Relaxed structures: P63mc ZnO(11-20) on Pa-3 FeS2(100)

1 cell of ZnO(11-20) on 1 of FeS2(100), with [1-100] along [010]; the film is strained by +3.6% and −3.7% in the plane and +0.4% along its normal. The learned potential PET-MAD placed the film on the substrate, for up to three pairs of terminations. DFT then relaxed up to 6 Å on each side of the interface, with the rest of the substrate held and the rest of the film rigid, and the same atoms of each slab alone.

The strained slab of P63mc ZnO(11-20) alone (28 O and 28 Zn atoms), relaxed in r2SCAN+rVV10:
56
Lattice="5.3892 0 0 0 5.3892 0 0 0 34.56" pbc="T T F"
O 4.998 0.383 6.748
O 3.082 3.076 6.748
Zn 4.717 2.196 6.984
Zn 3.364 4.891 6.988
Zn 2.205 2.355 8.321
Zn 0.486 5.049 8.321
O 2.302 0.383 8.369
O 0.389 3.076 8.367
O 4.983 0.369 9.973
Zn 4.933 2.346 10.006
O 3.098 3.062 9.972
Zn 3.149 5.04 10.006
O 2.272 0.377 11.604
Zn 2.255 2.355 11.599
O 0.421 3.071 11.604
Zn 0.438 5.048 11.597
O 4.965 0.369 13.218
Zn 4.953 2.354 13.219
O 3.119 3.064 13.22
Zn 3.126 5.048 13.218
O 2.271 0.369 14.841
Zn 2.259 2.354 14.842
O 0.424 3.064 14.843
Zn 0.431 5.048 14.841
O 4.965 0.369 16.464
Zn 4.953 2.354 16.465
O 3.119 3.064 16.466
Zn 3.126 5.048 16.464
O 2.271 0.369 18.087
Zn 2.259 2.354 18.088
O 0.424 3.064 18.089
Zn 0.431 5.048 18.087
O 4.965 0.369 19.71
Zn 4.953 2.354 19.711
O 3.119 3.064 19.712
Zn 3.126 5.048 19.71
O 2.271 0.369 21.333
Zn 2.259 2.354 21.334
O 0.424 3.064 21.335
Zn 0.431 5.048 21.334
O 4.965 0.369 22.956
Zn 4.953 2.354 22.958
O 3.119 3.064 22.958
Zn 3.126 5.048 22.957
O 2.288 0.36 24.586
Zn 2.24 2.339 24.553
O 0.405 3.055 24.587
Zn 0.452 5.034 24.553
O 4.996 0.37 26.193
Zn 4.902 2.345 26.236
O 3.085 3.064 26.194
Zn 3.179 5.039 26.235
Zn 2.025 2.184 27.577
Zn 0.669 4.879 27.573
O 2.305 0.369 27.811
O 0.388 3.063 27.812
